Relaxed crystal structures

NdBO3 (P-1), relaxed in PBE0:
{"group": "P-1", "cell": {"a": 6.348, "b": 6.555, "c": 6.551, "alpha": 93.66, "beta": 106.85, "gamma": 105.49}, "sites": [["Nd", "2i", 0.0468, 0.3315, 0.2631], ["Nd", "2i", 0.4422, 0.221, 0.8089], ["B", "2i", 0.015, 0.778, 0.2416], ["B", "2i", 0.4807, 0.2671, 0.2699], ["O", "2i", 0.0459, 0.0396, 0.7769], ["O", "2i", 0.0909, 0.3664, 0.6451], ["O", "2i", 0.1486, 0.7117, 0.1358], ["O", "2i", 0.3828, 0.8347, 0.799], ["O", "2i", 0.3752, 0.3866, 0.1279], ["O", "2i", 0.4256, 0.2497, 0.4535]]}

Lu3BO6 (Cmc21), relaxed in PBE0:
{"group": "Cmc2_1", "cell": {"a": 8.554, "b": 10.702, "c": 5.049}, "sites": [["Lu", "8b", 0.1907, 0.3916, 0.26], ["Lu", "4a", 0, 0.1045, 0.3085], ["B", "4a", 0, 0.3062, 0.709], ["O", "8b", 0.1608, 0.0153, 0.0313], ["O", "8b", 0.1395, 0.2442, 0.5825], ["O", "4a", 0, 0.438, 0.6046], ["O", "4a", 0, 0.2948, 1.005]]}

Lu3Ga2B3O12 (Ia-3d), relaxed in PBE0:
{"group": "Ia-3d", "cell": {"a": 11.421}, "sites": [["Lu", "24c", 0.125, 0, 0.25], ["Ga", "16a", 0, 0, 0], ["B", "24d", 0.375, 0, 0.25], ["O", "96h", -0.0416, 0.0506, 0.1601]]}

Lu4B2O9 (P1), relaxed in PBE0:
{"group": "P1", "cell": {"a": 3.584, "b": 6.4, "c": 7.914, "alpha": 90.01, "beta": 90.97, "gamma": 89.47}, "sites": [["Lu", "1a", 0.5, 0.167, 0.309], ["Lu", "1a", -0.0022, 0.6703, 0.2951], ["Lu", "1a", 0.0102, 0.3463, 0.6583], ["Lu", "1a", 0.5127, 0.8307, 0.6639], ["B", "1a", 0.0584, 0.0603, -0.0242], ["B", "1a", 0.4208, 0.4411, -0.0288], ["O", "1a", 0.0003, 0.3382, 0.3736], ["O", "1a", 0.5004, 0.8387, 0.3721], ["O", "1a", 0.5115, 0.1668, 0.5937], ["O", "1a", 0.0111, 0.6652, 0.5766], ["O", "1a", 0.1875, 0.2653, -0.0584], ["O", "1a", -0.0024, 1.0052, 0.1377], ["O", "1a", 1.0043, -0.0549, 0.8356], ["O", "1a", 0.4959, 0.5031, 0.1307], ["O", "1a", 0.5338, 0.5248, 0.8238]]}

Lu3BO6 (P-62m), relaxed in PBE0:
{"group": "P-62m", "cell": {"a": 6.337, "c": 10.688}, "sites": [["Lu", "1a", 0, 0, 0], ["Lu", "2c", "1/3", "2/3", 0], ["Lu", "6i", 0.3358, 0, 0.2937], ["B", "3g", 0.7548, 0, 0.5], ["O", "2e", 0, 0, 0.2075], ["O", "3f", 0.3324, 0, 0], ["O", "3g", 0.2236, 0, 0.5], ["O", "4h", "1/3", "2/3", 0.2035], ["O", "6i", 0.6456, 0, 0.3824]]}

Lu4B2O9 (P21/c), relaxed in r2SCAN:
{"group": "P2_1/c", "cell": {"a": 7.116, "b": 9.877, "c": 10.273, "beta": 110.14}, "sites": [["Lu", "4e", 0.5275, 0.0988, 0.7982], ["Lu", "4e", 0.0309, 0.0799, 0.8188], ["Lu", "4e", 0.3398, 0.1333, 0.4386], ["Lu", "4e", 0.838, 0.1256, 0.4201], ["B", "4e", 0.2334, 0.1887, 0.1314], ["B", "4e", 0.6475, 0.1892, 0.1289], ["O", "4e", 0.7766, 0.2243, 0.7446], ["O", "4e", 0.2253, 0.2302, 0.7534], ["O", "4e", 0.2109, 0.0437, 0.1464], ["O", "4e", 0.0987, 0.235, 0.9967], ["O", "4e", 0.4408, 0.2287, 0.1309], ["O", "4e", 0.6427, 0.2269, 0.9902], ["O", "4e", 0.695, 0.0464, 0.1629], ["O", "4e", 0.0743, 0.9999, 0.3886], ["O", "4e", 0.5635, 0.0114, 0.3904]]}

Lu4B2O9 (P21/c), relaxed in PBE0:
{"group": "P2_1/c", "cell": {"a": 7.136, "b": 9.893, "c": 10.292, "beta": 110.16}, "sites": [["Lu", "4e", 0.5271, 0.0978, 0.7977], ["Lu", "4e", 0.0303, 0.0794, 0.8171], ["Lu", "4e", 0.3401, 0.1337, 0.4383], ["Lu", "4e", 0.8384, 0.1268, 0.4214], ["B", "4e", 0.2345, 0.1888, 0.1317], ["B", "4e", 0.6466, 0.1892, 0.1294], ["O", "4e", 0.7753, 0.224, 0.7443], ["O", "4e", 0.2257, 0.2294, 0.7525], ["O", "4e", 0.2121, 0.0447, 0.1489], ["O", "4e", 0.1003, 0.2335, 0.9966], ["O", "4e", 0.4409, 0.2283, 0.1313], ["O", "4e", 0.6414, 0.2261, 0.9907], ["O", "4e", 0.6953, 0.0472, 0.1638], ["O", "4e", 0.0738, 1.001, 0.3892], ["O", "4e", 0.565, 0.0115, 0.3914]]}

Lu3BO6 (Pnma), relaxed in r2SCAN:
{"group": "Pnma", "cell": {"a": 10.479, "b": 3.541, "c": 13.024}, "sites": [["Lu", "4c", 0.905, 0.25, 0.9129], ["Lu", "4c", 0.8105, 0.25, 0.1914], ["Lu", "4c", 0.6475, 0.75, 0.9812], ["B", "4c", 0.969, 0.25, 0.6811], ["O", "4c", 0.9758, 0.25, 0.078], ["O", "4c", 0.7416, 0.25, 0.0312], ["O", "4c", 0.7671, 0.75, 0.8517], ["O", "4c", 0.8371, 0.25, 0.6853], ["O", "4c", 0.0479, 0.25, 0.7654], ["O", "4c", 0.025, 0.25, 0.5851]]}

Lu3BO6 (P21/c), relaxed in r2SCAN:
{"group": "P2_1/c", "cell": {"a": 7.362, "b": 12.688, "c": 10.318, "beta": 90.6}, "sites": [["Lu", "4e", 0.1044, 0.9043, 0.9117], ["Lu", "4e", 0.6444, 0.9043, 0.9176], ["Lu", "4e", 0.1189, 0.1933, 0.8037], ["Lu", "4e", 0.621, 0.1784, 0.8189], ["Lu", "4e", 0.3662, 0.9799, 0.6331], ["Lu", "4e", 0.876, 0.9791, 0.6417], ["B", "4e", 0.1775, 0.6882, 0.9869], ["B", "4e", 0.5681, 0.6912, 0.9883], ["O", "4e", 0.1209, 0.0709, 0.9714], ["O", "4e", 0.6252, 0.0827, 1.0015], ["O", "4e", 0.1345, 0.0281, 0.7351], ["O", "4e", 0.6063, 0.0157, 0.7484], ["O", "4e", 0.8784, 0.8536, 0.7772], ["O", "4e", 0.3752, 0.6768, 0.0401], ["O", "4e", 0.1682, 0.7056, 0.8456], ["O", "4e", 0.5757, 0.7195, 0.8519], ["O", "4e", 0.1094, 0.7753, 0.067], ["O", "4e", 0.643, 0.7732, 0.075], ["O", "4e", 0.0974, 0.5891, 0.0232], ["O", "4e", 0.6503, 0.5872, 0.0168]]}

Lu4B2O9 (P21/c), relaxed in PBE0:
{"group": "P2_1/c", "cell": {"a": 7.138, "b": 9.692, "c": 9.879, "beta": 89.95}, "sites": [["Lu", "4e", 0.3755, 0.298, 0.4024], ["Lu", "4e", 0.8732, 0.313, 0.4205], ["Lu", "4e", 0.373, 0.9379, 0.3661], ["Lu", "4e", 0.8778, 0.9224, 0.3718], ["B", "4e", 0.1688, 0.1318, 0.1901], ["B", "4e", 0.5812, 0.1292, 0.1863], ["O", "4e", 0.6525, 0.2492, 0.2696], ["O", "4e", 0.0991, 0.2457, 0.2774], ["O", "4e", 0.1356, 0.1648, 0.0481], ["O", "4e", 0.1029, 0.9948, 0.2267], ["O", "4e", 0.3757, 0.1313, 0.2276], ["O", "4e", 0.6459, 0.9917, 0.229], ["O", "4e", 0.6126, 0.1522, 0.0431], ["O", "4e", 0.1297, 0.8915, 0.4976], ["O", "4e", 0.6201, 0.8914, 0.4893]]}

Lu4B2O9 (Cm), relaxed in PBE0:
{"group": "Cm", "cell": {"a": 6.352, "b": 11.01, "c": 15.286, "beta": 97.83}, "sites": [["Lu", "2a", 0.667, 0, 0], ["Lu", "4b", 0.1661, 0.1698, -0.0002], ["Lu", "2a", 0.7607, 0, 0.2914], ["Lu", "4b", 0.266, 0.1681, 0.2908], ["Lu", "2a", 0.1642, 0, 0.4936], ["Lu", "4b", 0.1645, 0.3334, 0.4945], ["Lu", "2a", 0.5711, 0, 0.7084], ["Lu", "4b", 0.0673, 0.1674, 0.7089], ["B", "2a", 0.2931, 0, 0.1436], ["B", "4b", 0.9269, 0.1221, 0.1454], ["B", "2a", 0.0391, 0, 0.8543], ["B", "4b", 0.4056, 0.1222, 0.8527], ["O", "2a", 0.3694, 0, 0.0577], ["O", "4b", 0.8439, 0.176, 0.0614], ["O", "2a", 0.8265, 0, 0.1455], ["O", "4b", 0.1605, 0.1113, 0.1446], ["O", "2a", 0.4336, 0, 0.2248], ["O", "4b", 0.8993, 0.1778, 0.2272], ["O", "2a", 0.1177, 0, 0.348], ["O", "4b", 0.1171, 0.3335, 0.3516], ["O", "2a", 0.8296, 0, 0.4867], ["O", "4b", 0.3283, 0.1662, 0.4876], ["O", "2a", 0.2122, 0, 0.643], ["O", "4b", 0.2132, 0.3339, 0.6405], ["O", "2a", 0.9001, 0, 0.7712], ["O", "4b", 0.4317, 0.1772, 0.7692], ["O", "2a", 0.5055, 0, 0.8513], ["O", "4b", 0.1715, 0.1113, 0.8523], ["O", "2a", 0.9605, 0, 0.9383], ["O", "4b", 0.4883, 0.1764, 0.9352]]}
